Relaxed crystal structures

MnO2 (P42/mnm), relaxed in r2SCAN+U+rVV10:
{"group": "P4_2/mnm", "cell": {"a": 4.375, "c": 2.875}, "sites": [["Mn", "2a", 0, 0, 0], ["O", "4f", 0.305, 0.305, 0]]}

Mn(OH)3 (P212121), relaxed in r2SCAN+U+rVV10:
{"group": "P2_12_12_1", "cell": {"a": 5.222, "b": 5.457, "c": 7.419}, "sites": [["Mn", "4a", 0.2493, 0.0021, 0.2471], ["O", "4a", 0.0662, 0.3486, 0.8192], ["O", "4a", 0.0678, 0.3569, 0.1846], ["O", "4a", 0.1998, 0.8782, 0.9983], ["H", "4a", 0.0353, 0.7932, 0.0007], ["H", "4a", 0.0792, 0.3549, 0.9525], ["H", "4a", 0.2048, 0.4679, 0.2291]]}

MnO(OH) (P21), relaxed in r2SCAN+U+rVV10:
{"group": "P2_1", "cell": {"a": 4.396, "b": 4.837, "c": 3.127, "beta": 95.35}, "sites": [["Mn", "2a", 0.7699, 0, 0.2487], ["O", "2a", 0.9862, 0.3426, 0.2758], ["O", "2a", 0.5174, 0.6569, 0.2184], ["H", "2a", 0.6975, 0.5227, 0.2453]]}

Mn(OH)Cl (Pmn21), relaxed in r2SCAN+U+rVV10:
{"group": "Pmn2_1", "cell": {"a": 3.484, "b": 5.17, "c": 5.854}, "sites": [["Mn", "2a", 0, 0.1718, 0.156], ["O", "2a", 0, 0.0122, 0.5084], ["Cl", "2a", 0, 0.5015, 0.8203], ["H", "2a", 0, 0.1809, 0.5842]]}

Mn3O4 (I41/amd), relaxed in r2SCAN+U+rVV10:
{"group": "I4_1/amd", "origin": 2, "cell": {"a": 5.766, "c": 9.424}, "sites": [["Mn", "4a", 0, 0.75, 0.125], ["Mn", "8d", 0, 0, 0.5], ["O", "16h", 0, 0.4729, 0.2584]]}

Mn2O3(OH) (P21), relaxed in r2SCAN+U+rVV10:
{"group": "P2_1", "cell": {"a": 4.351, "b": 4.758, "c": 5.871, "beta": 89.85}, "sites": [["Mn", "2a", 0.7668, 0, 0.867], ["Mn", "2a", 0.7536, -0.0135, 0.384], ["O", "2a", 0.0059, 0.3417, 0.8775], ["O", "2a", 0.5067, 0.6464, 0.8761], ["O", "2a", 0.0209, 0.3241, 0.3729], ["O", "2a", 0.4647, 0.6545, 0.3716], ["H", "2a", 0.6938, 0.5194, 0.8744]]}

MnO2 (Pnma), relaxed in r2SCAN+U+rVV10:
{"group": "Pnma", "cell": {"a": 9.26, "b": 2.858, "c": 4.452}, "sites": [["Mn", "4c", 0.1341, 0.25, 0.0243], ["O", "4c", 0.2826, 0.25, 0.3113], ["O", "4c", 0.9639, 0.25, 0.7827]]}

Mn(OH)2 (P212121), relaxed in r2SCAN+rVV10:
{"group": "P2_12_12_1", "cell": {"a": 4.949, "b": 5.263, "c": 8.439}, "sites": [["Mn", "4a", 0.061, 0.6523, 0.6261], ["O", "4a", 0.1407, 0.0933, 0.0788], ["O", "4a", 0.207, 0.3359, 0.7285], ["H", "4a", 0.1918, 0.9216, 0.115], ["H", "4a", 0.8745, 0.1355, 0.2103]]}

MnO2 (Pbcn), relaxed in r2SCAN+U+rVV10:
{"group": "Pbcn", "cell": {"a": 4.267, "b": 5.3, "c": 4.8}, "sites": [["Mn", "4c", 0, 0.1422, 0.25], ["O", "8d", 0.2655, 0.3862, 0.4209]]}
